Relaxed structures: F-43m GaSb(110) on Fdd2 Au2O3(010)

3 cells of GaSb(110) on 4 of Au2O3(010), with [1-1-2] along [001]; the film is strained by +2.8% and −0.4% in the plane and −0.7% along its normal. The learned potential PET-MAD placed the film on the substrate, for up to three pairs of terminations. DFT then relaxed up to 6 Å on each side of the interface, with the rest of the substrate held and the rest of the film rigid, and the same atoms of each slab alone.

The interface (56 Au, 33 Ga, 84 O and 33 Sb atoms), relaxed in r2SCAN+rVV10:
206
Lattice="-7.6936 0 0 0 -10.5419 0 0 0 57.6" pbc="T T F"
O -4.677 -7.88 6.573
O -0.831 -7.88 6.573
O -6.601 -2.609 6.573
O -2.754 -2.609 6.573
Au -7.131 -9.151 7.087
Au -3.284 -9.151 7.087
Au -5.208 -3.88 7.087
Au -1.361 -3.88 7.087
O -3.851 -5.275 7.353
O -0.004 -5.275 7.353
O -5.774 -0.004 7.353
O -1.927 -0.004 7.353
Au -5.006 -6.694 8.091
Au -1.159 -6.694 8.091
Au -6.929 -1.423 8.091
Au -3.083 -1.423 8.091
O -6.367 -8.088 8.713
O -2.52 -8.088 8.713
O -4.443 -2.818 8.713
O -0.597 -2.818 8.713
O -5.314 -5.454 9.728
O -1.467 -5.454 9.728
O -7.237 -0.183 9.728
O -3.391 -0.183 9.728
Au -5.818 -9.307 10.211
Au -1.972 -9.307 10.211
Au -3.895 -4.036 10.211
Au -0.048 -4.036 10.211
O -4.562 -7.913 10.8
O -0.716 -7.913 10.8
O -6.486 -2.642 10.8
O -2.639 -2.642 10.8
Au -5.796 -6.505 11.372
Au -1.95 -6.505 11.372
Au -3.873 -1.234 11.372
Au -0.026 -1.234 11.372
O -5.288 -10.35 11.848
O -1.442 -10.35 11.848
O -7.212 -5.079 11.848
O -3.365 -5.079 11.848
O -6.25 -7.715 12.947
O -2.403 -7.715 12.947
O -4.327 -2.444 12.947
O -0.48 -2.444 12.947
Au -4.83 -9.141 13.417
Au -0.983 -9.141 13.417
Au -6.753 -3.87 13.417
Au -2.907 -3.87 13.417
O -5.51 -5.271 14.005
O -1.663 -5.271 14.005
O -7.433 0 14.005
O -3.586 0 14.005
Au -6.753 -6.672 14.592
Au -2.907 -6.672 14.592
Au -4.83 -1.401 14.592
Au -0.983 -1.401 14.592
O -4.327 -8.098 15.063
O -0.48 -8.098 15.063
O -6.25 -2.827 15.063
O -2.403 -2.827 15.063
O -7.212 -5.463 16.162
O -3.365 -5.463 16.162
O -5.288 -0.192 16.162
O -1.442 -0.192 16.162
Au -3.868 -9.307 16.633
Au -0.021 -9.307 16.633
Au -5.792 -4.037 16.633
Au -1.945 -4.037 16.633
O -6.472 -7.907 17.22
O -2.625 -7.907 17.22
O -4.548 -2.635 17.22
O -0.701 -2.635 17.22
Au -3.868 -6.505 17.808
Au -0.021 -6.505 17.808
Au -5.792 -1.234 17.808
Au -1.945 -1.234 17.808
O -7.212 -10.35 18.279
O -3.365 -10.35 18.279
O -5.288 -5.079 18.279
O -1.442 -5.079 18.279
O -4.327 -7.715 19.377
O -0.48 -7.715 19.377
O -6.25 -2.444 19.377
O -2.403 -2.444 19.377
Au -6.753 -9.141 19.848
Au -2.907 -9.141 19.848
Au -4.83 -3.87 19.848
Au -0.983 -3.87 19.848
O -7.433 -5.271 20.436
O -3.586 -5.271 20.436
O -5.51 0 20.436
O -1.663 0 20.436
Au -4.83 -6.672 21.023
Au -0.983 -6.672 21.023
Au -6.753 -1.401 21.023
Au -2.907 -1.401 21.023
O -6.25 -8.098 21.494
O -2.403 -8.098 21.494
O -4.327 -2.827 21.494
O -0.48 -2.827 21.494
O -5.288 -5.463 22.593
O -1.442 -5.463 22.593
O -7.212 -0.192 22.593
O -3.365 -0.192 22.593
Au -5.793 -9.309 23.067
Au -1.962 -9.326 23.055
Au -0.029 -4.052 23.054
Au -3.892 -4.025 23.071
O -4.546 -7.905 23.609
O -0.748 -7.908 23.643
O -6.472 -2.655 23.638
O -2.675 -2.622 23.672
Au -5.782 -6.523 24.205
Au -1.993 -6.516 24.222
Au -0.041 -1.268 24.199
Au -3.89 -1.213 24.259
O -1.502 -10.428 24.667
O -7.245 -5.146 24.704
O -3.403 -5.048 24.736
O -5.261 -10.305 24.764
O -6.258 -7.736 25.678
O -2.51 -7.713 25.705
O -0.505 -2.502 25.685
O -4.397 -2.396 25.811
Au -4.944 -9.054 26.349
Au -1.143 -9.027 26.276
Au -6.942 -3.959 26.289
Au -3.045 -3.796 26.325
O -7.664 -10.505 27.02
O -1.906 -5.158 27.193
O -3.858 -10.479 27.35
Au -7.485 -7.206 27.417
Au -1.261 -1.435 27.477
Au -3.44 -6.439 27.635
O -6.187 -5.402 27.584
Au -5.191 -1.415 27.594
O -6.588 -2.811 27.911
O -4.847 -7.824 28.01
O -2.56 -2.885 28.064
Ga -2.646 -0.008 28.808
Sb -6.731 -10.31 28.928
Ga -6.6 -4.311 29.06
Ga -1.374 -7.267 29.198
Sb -1.575 -4.549 29.221
O -2.598 -8.746 29.433
Sb -4.618 -8.584 29.848
Sb -2.636 -0.895 31.347
Sb -5.29 -4.28 31.352
Ga -2.737 -3.507 31.355
Sb -0.164 -7.901 31.532
Ga -0.1 -0.069 31.461
Ga -5.407 -6.853 31.663
Sb -1.473 -4.38 33.526
Ga -6.617 -3.522 33.548
Ga -3.979 -0.007 33.505
Sb -3.99 -7.898 33.62
Ga -1.483 -7.017 33.613
Sb -6.509 -0.887 33.597
Ga -0.179 -10.537 35.703
Sb -0.157 -7.888 35.703
Ga -5.308 -7.023 35.703
Sb -5.286 -4.374 35.703
Ga -2.744 -3.509 35.703
Sb -2.722 -0.86 35.703
Ga -4.026 -10.537 37.849
Sb -4.004 -7.888 37.849
Ga -1.462 -7.023 37.849
Sb -1.44 -4.374 37.849
Ga -6.591 -3.509 37.849
Sb -6.569 -0.86 37.849
Ga -0.179 -10.537 39.994
Sb -0.157 -7.888 39.994
Ga -5.308 -7.023 39.994
Sb -5.286 -4.374 39.994
Ga -2.744 -3.509 39.994
Sb -2.722 -0.86 39.994
Ga -4.026 -10.537 42.139
Sb -4.004 -7.888 42.14
Ga -1.462 -7.023 42.139
Sb -1.44 -4.374 42.14
Ga -6.591 -3.509 42.139
Sb -6.569 -0.86 42.14
Ga -0.179 -10.537 44.285
Sb -0.157 -7.888 44.285
Ga -5.308 -7.023 44.285
Sb -5.286 -4.374 44.285
Ga -2.744 -3.509 44.285
Sb -2.722 -0.86 44.285
Ga -4.038 -10.53 46.419
Sb -4.021 -7.875 46.445
Ga -1.473 -7.016 46.419
Sb -1.456 -4.361 46.445
Ga -6.603 -3.502 46.419
Sb -6.585 -0.847 46.445
Sb -0.14 -7.899 48.548
Sb -5.269 -4.385 48.548
Sb -2.704 -0.871 48.548
Ga -5.285 -7.037 48.659
Ga -2.721 -3.523 48.659
Ga -0.156 -0.009 48.659
Ga -4.4 -10.27 50.19
Ga -1.835 -6.756 50.19
Ga -6.964 -3.242 50.19
Sb -4.151 -7.767 50.967
Sb -1.587 -4.253 50.967
Sb -6.716 -0.739 50.967

The strained slab of F-43m GaSb(110) alone (33 Ga and 33 Sb atoms), relaxed in r2SCAN+rVV10:
66
Lattice="-7.6936 0 0 0 -10.5419 0 0 0 35.84" pbc="T T F"
Sb -4.223 -7.73 6.963
Sb -1.658 -4.216 6.964
Sb -6.787 -0.702 6.964
Ga -4.462 -10.235 7.721
Ga -1.898 -6.721 7.721
Ga -7.026 -3.207 7.721
Ga -0.224 -10.519 9.273
Ga -5.353 -7.005 9.273
Ga -2.789 -3.491 9.273
Sb -0.205 -7.866 9.366
Sb -5.334 -4.353 9.367
Sb -2.769 -0.839 9.367
Ga -4.107 -10.498 11.499
Sb -4.094 -7.844 11.469
Ga -1.543 -6.984 11.499
Sb -1.529 -4.33 11.469
Ga -6.672 -3.47 11.499
Sb -6.658 -0.816 11.469
Ga -0.253 -10.503 13.629
Sb -0.231 -7.854 13.629
Ga -5.382 -6.989 13.629
Sb -5.36 -4.34 13.629
Ga -2.818 -3.475 13.629
Sb -2.796 -0.826 13.629
Ga -4.1 -10.503 15.775
Sb -4.078 -7.854 15.775
Ga -1.536 -6.989 15.775
Sb -1.514 -4.34 15.775
Ga -6.665 -3.475 15.775
Sb -6.643 -0.826 15.775
Ga -0.253 -10.503 17.92
Sb -0.231 -7.854 17.921
Ga -5.382 -6.989 17.92
Sb -5.36 -4.34 17.921
Ga -2.818 -3.475 17.92
Sb -2.796 -0.826 17.921
Ga -4.1 -10.503 20.066
Sb -4.078 -7.854 20.066
Ga -1.536 -6.989 20.066
Sb -1.514 -4.34 20.066
Ga -6.665 -3.475 20.066
Sb -6.643 -0.826 20.066
Ga -0.253 -10.503 22.211
Sb -0.231 -7.854 22.212
Ga -5.382 -6.989 22.211
Sb -5.36 -4.34 22.212
Ga -2.818 -3.475 22.211
Sb -2.796 -0.826 22.212
Ga -4.112 -10.496 24.346
Ga -1.547 -6.982 24.346
Ga -6.676 -3.468 24.346
Sb -4.095 -7.841 24.372
Sb -1.53 -4.327 24.372
Sb -6.659 -0.813 24.372
Sb -0.214 -7.865 26.474
Sb -5.343 -4.351 26.474
Sb -2.778 -0.837 26.474
Ga -0.23 -10.518 26.586
Ga -5.359 -7.004 26.586
Ga -2.795 -3.49 26.586
Ga -4.474 -10.236 28.116
Ga -1.909 -6.722 28.116
Ga -7.038 -3.208 28.116
Sb -4.225 -7.733 28.893
Sb -1.661 -4.219 28.893
Sb -6.79 -0.705 28.893
